Relaxed structures: CsAcS2

In CsAcS2, every S atom was replaced by O or Se. Each began in the structure of CsAcS2, and the atoms and the lattice relaxed within its symmetry.

CsAcS2 (P63/mmc), relaxed in LDA (our DFT code):
{"group": "P6_3/mmc", "cell": {"a": 4.381, "c": 15.702}, "sites": [["Ac", "2a", 0, 0, 0], ["Cs", "2c", "1/3", "2/3", 0.25], ["S", "4f", "1/3", "2/3", 0.5983]]}

CsAcO2 (P63/mmc), relaxed in PBEsol (VASP):
{"group": "P6_3/mmc", "cell": {"a": 3.868, "c": 13.675}, "sites": [["Ac", "2a", 0, 0, 0], ["Cs", "2c", "1/3", "2/3", 0.25], ["O", "4f", "1/3", "2/3", 0.5881]]}

CsAcO2 (P63/mmc), relaxed in LDA (our DFT code):
{"group": "P6_3/mmc", "cell": {"a": 3.834, "c": 13.443}, "sites": [["Ac", "2a", 0, 0, 0], ["Cs", "2c", "1/3", "2/3", 0.25], ["O", "4f", "1/3", "2/3", 0.5889]]}

CsAcSe2 (P63/mmc), relaxed in LDA (our DFT code):
{"group": "P6_3/mmc", "cell": {"a": 4.519, "c": 16.274}, "sites": [["Ac", "2a", 0, 0, 0], ["Cs", "2c", "1/3", "2/3", 0.25], ["Se", "4f", "1/3", "2/3", 0.6006]]}

CsAcSe2 (P63/mmc), held on the lattice of CsAcS2, relaxed in r2SCAN (our DFT code):
{"group": "P6_3/mmc", "cell": {"a": 4.474, "c": 16.247}, "sites": [["Ac", "2a", 0, 0, 0], ["Cs", "2c", "1/3", "2/3", 0.25], ["Se", "4f", "1/3", "2/3", 0.603]]}

CsAcSe2 (P63/mmc), held on the lattice of CsAcS2, relaxed in PBEsol (VASP):
{"group": "P6_3/mmc", "cell": {"a": 4.42, "c": 15.935}, "sites": [["Ac", "2a", 0, 0, 0], ["Cs", "2c", "1/3", "2/3", 0.25], ["Se", "4f", "1/3", "2/3", 0.6039]]}

CsAcSe2 (P63/mmc), held on the lattice of CsAcS2, relaxed in LDA (our DFT code):
{"group": "P6_3/mmc", "cell": {"a": 4.381, "c": 15.703}, "sites": [["Ac", "2a", 0, 0, 0], ["Cs", "2c", "1/3", "2/3", 0.25], ["Se", "4f", "1/3", "2/3", 0.6048]]}
